Relaxed structures from a DFT study of these cases:
- Ni in place of one Al atom in the top plane of the Al/Rh-terminated RhAl(110) surface
- Ni in place of one Al atom 2.2 Å below the Al/Rh-terminated RhAl(110) surface
- Ni in place of one Al atom 4.3 Å below the Al/Rh-terminated RhAl(110) surface

They can include metastable forms, forms that only their symmetry keeps from distorting, and reference structures, such as a clean host or a free molecule. Many lattices were held, and may come from another functional. Learned potentials proposed many of the starting structures, and made any amorphous part.

A slab (35 Al, 1 Ni and 36 Rh atoms), relaxed in rev-vdW-DF2 with the first 24 atoms held:
72
Lattice="8.9631 0 0 -2.9877 8.4505 0 0 0 24.1" pbc="T T F"
Rh 4.482 0 5.5
Al 1.992 0.704 5.5
Rh -0.498 1.408 5.5
Al 5.975 2.113 5.5
Rh 3.486 2.817 5.5
Al 0.996 3.521 5.5
Rh -1.494 4.225 5.5
Al 4.979 4.929 5.5
Rh 2.49 5.634 5.5
Al 0 6.338 5.5
Rh -2.49 7.042 5.5
Al 3.984 7.746 5.5
Al 0 0 7.613
Rh 6.473 0.704 7.613
Al 3.984 1.408 7.613
Rh 1.494 2.113 7.613
Al -0.996 2.817 7.613
Rh 5.477 3.521 7.613
Al 2.988 4.225 7.613
Rh 0.498 4.929 7.613
Al -1.992 5.634 7.613
Rh 4.482 6.338 7.613
Al 1.992 7.042 7.613
Rh -0.498 7.746 7.613
Al 1.992 0.704 9.714
Rh -0.498 1.408 9.714
Al 5.976 2.112 9.714
Rh 3.486 2.818 9.718
Al 0.997 3.522 9.716
Rh -1.494 4.225 9.715
Al 4.979 4.93 9.715
Rh 2.49 5.634 9.723
Al 0.001 6.337 9.716
Rh -2.489 7.042 9.715
Al 3.984 7.745 9.716
Rh 1.494 8.449 9.717
Rh 6.477 0.705 11.814
Al 3.984 1.408 11.833
Rh 1.491 2.111 11.815
Al -0.994 2.818 11.839
Rh 5.486 3.524 11.817
Rh 0.498 4.93 11.823
Al -1.991 5.634 11.839
Rh 4.483 6.337 11.822
Rh -0.505 7.743 11.817
Al 5.974 8.449 11.839
Al 2.989 4.225 11.852
Al 1.992 7.042 11.853
Rh 4.476 0.012 13.896
Rh -0.498 1.408 13.892
Rh 3.492 2.805 13.896
Rh -1.478 4.234 13.903
Rh 2.49 5.633 13.915
Rh 6.458 7.033 13.903
Al 2.002 0.705 13.962
Al 5.966 2.111 13.961
Al 1.004 3.521 13.973
Al 4.977 4.924 13.976
Al 0.002 6.343 13.977
Al 3.976 7.745 13.973
Rh 6.503 0.741 15.947
Rh 1.464 2.075 15.947
Rh 5.539 3.519 15.95
Rh 0.534 4.945 15.977
Rh 4.446 6.322 15.977
Rh -0.559 7.749 15.95
Ni 3.984 1.409 16.061
Al -0.961 2.835 16.126
Al 3.03 4.111 16.123
Al -1.992 5.634 16.14
Al 1.95 7.156 16.123
Al 5.94 8.432 16.126

A slab (35 Al, 1 Ni and 36 Rh atoms), relaxed in rev-vdW-DF2 with the first 24 atoms held:
72
Lattice="8.9631 0 0 -2.9877 8.4505 0 0 0 24.1" pbc="T T F"
Rh 4.482 0 5.5
Al 1.992 0.704 5.5
Rh -0.498 1.408 5.5
Al 5.975 2.113 5.5
Rh 3.486 2.817 5.5
Al 0.996 3.521 5.5
Rh -1.494 4.225 5.5
Al 4.979 4.929 5.5
Rh 2.49 5.634 5.5
Al 0 6.338 5.5
Rh -2.49 7.042 5.5
Al 3.984 7.746 5.5
Al 0 0 7.613
Rh 6.473 0.704 7.613
Al 3.984 1.408 7.613
Rh 1.494 2.113 7.613
Al -0.996 2.817 7.613
Rh 5.477 3.521 7.613
Al 2.988 4.225 7.613
Rh 0.498 4.929 7.613
Al -1.992 5.634 7.613
Rh 4.482 6.338 7.613
Al 1.992 7.042 7.613
Rh -0.498 7.746 7.613
Rh 4.487 0 9.715
Al 1.993 0.701 9.715
Rh -0.499 1.408 9.716
Al 5.975 2.113 9.712
Rh 3.486 2.817 9.716
Al 0.995 3.525 9.715
Rh 7.464 4.225 9.715
Al 4.981 4.931 9.715
Rh 2.494 5.637 9.714
Al 0 6.338 9.717
Rh 6.469 7.038 9.714
Al 3.982 7.745 9.715
Rh 6.475 0.703 11.814
Al 3.984 1.407 11.837
Rh 1.494 2.113 11.813
Al -0.996 2.818 11.837
Rh 5.476 3.522 11.814
Al 2.985 4.227 11.836
Rh 0.502 4.918 11.803
Rh 4.482 6.338 11.814
Rh -0.502 7.758 11.803
Al -2.986 8.449 11.836
Al -1.961 5.645 11.868
Al 1.961 7.031 11.868
Rh 4.482 0.01 13.898
Al 2.003 0.681 13.949
Rh -0.496 1.407 13.896
Rh 3.484 2.818 13.896
Al 0.985 3.544 13.949
Rh 7.469 4.215 13.898
Rh 2.491 5.623 13.898
Ni 0 6.337 13.942
Rh -2.49 7.052 13.898
Al 5.975 2.113 13.966
Al 4.979 4.932 13.964
Al 3.985 7.743 13.964
Rh 6.481 0.708 15.964
Rh 1.494 2.113 15.953
Rh 5.47 3.517 15.964
Rh 0.503 4.911 15.951
Rh 4.482 6.338 15.964
Rh -0.503 7.765 15.951
Al 0.006 0.001 16.145
Al 3.981 1.406 16.142
Al -0.993 2.819 16.143
Al 2.982 4.224 16.145
Al -1.965 5.642 16.066
Al 1.965 7.034 16.066

A slab (35 Al, 1 Ni and 36 Rh atoms), relaxed in rev-vdW-DF2 with the first 24 atoms held:
72
Lattice="8.9631 0 0 -2.9877 8.4505 0 0 0 24.1" pbc="T T F"
Rh 4.482 0 5.5
Al 1.992 0.704 5.5
Rh -0.498 1.408 5.5
Al 5.975 2.113 5.5
Rh 3.486 2.817 5.5
Al 0.996 3.521 5.5
Rh -1.494 4.225 5.5
Al 4.979 4.929 5.5
Rh 2.49 5.634 5.5
Al 0 6.338 5.5
Rh -2.49 7.042 5.5
Al 3.984 7.746 5.5
Al 0 0 7.613
Rh 6.473 0.704 7.613
Al 3.984 1.408 7.613
Rh 1.494 2.113 7.613
Al -0.996 2.817 7.613
Rh 5.477 3.521 7.613
Al 2.988 4.225 7.613
Rh 0.498 4.929 7.613
Al -1.992 5.634 7.613
Rh 4.482 6.338 7.613
Al 1.992 7.042 7.613
Rh -0.498 7.746 7.613
Rh 4.481 0 9.719
Al 1.991 0.707 9.714
Rh 8.46 1.409 9.708
Al 5.973 2.115 9.714
Rh 3.487 2.81 9.701
Al 1.024 3.532 9.745
Rh -1.494 4.225 9.704
Al 4.952 4.918 9.745
Rh 2.488 5.641 9.701
Al 0.003 6.336 9.714
Rh -2.485 7.041 9.708
Al 3.984 7.744 9.714
Al 0 0 11.833
Rh 6.468 0.702 11.814
Al 3.967 1.451 11.827
Rh 1.479 2.1 11.815
Al 7.962 2.819 11.833
Rh 5.492 3.518 11.815
Ni 2.988 4.225 11.824
Rh 0.483 4.933 11.815
Al -1.986 5.632 11.833
Rh 4.497 6.35 11.815
Al 2.009 6.999 11.827
Rh -0.492 7.748 11.814
Rh 4.482 0 13.876
Rh 8.457 1.408 13.899
Rh 3.488 2.81 13.902
Al 1.024 3.531 13.926
Rh -1.494 4.225 13.904
Al 4.951 4.919 13.926
Rh 2.488 5.641 13.901
Rh -2.481 7.042 13.899
Al 1.992 0.708 13.954
Al 5.97 2.115 13.956
Al 0.005 6.335 13.956
Al 3.984 7.742 13.954
Rh 6.471 0.702 15.952
Rh 1.481 2.113 15.952
Rh 5.483 3.529 15.956
Rh 0.493 4.921 15.955
Rh 4.495 6.337 15.952
Rh -0.495 7.749 15.952
Al 0 0 16.132
Al 3.983 1.409 16.103
Al 7.966 2.816 16.129
Al 2.988 4.225 16.11
Al -1.99 5.634 16.129
Al 1.993 7.041 16.103
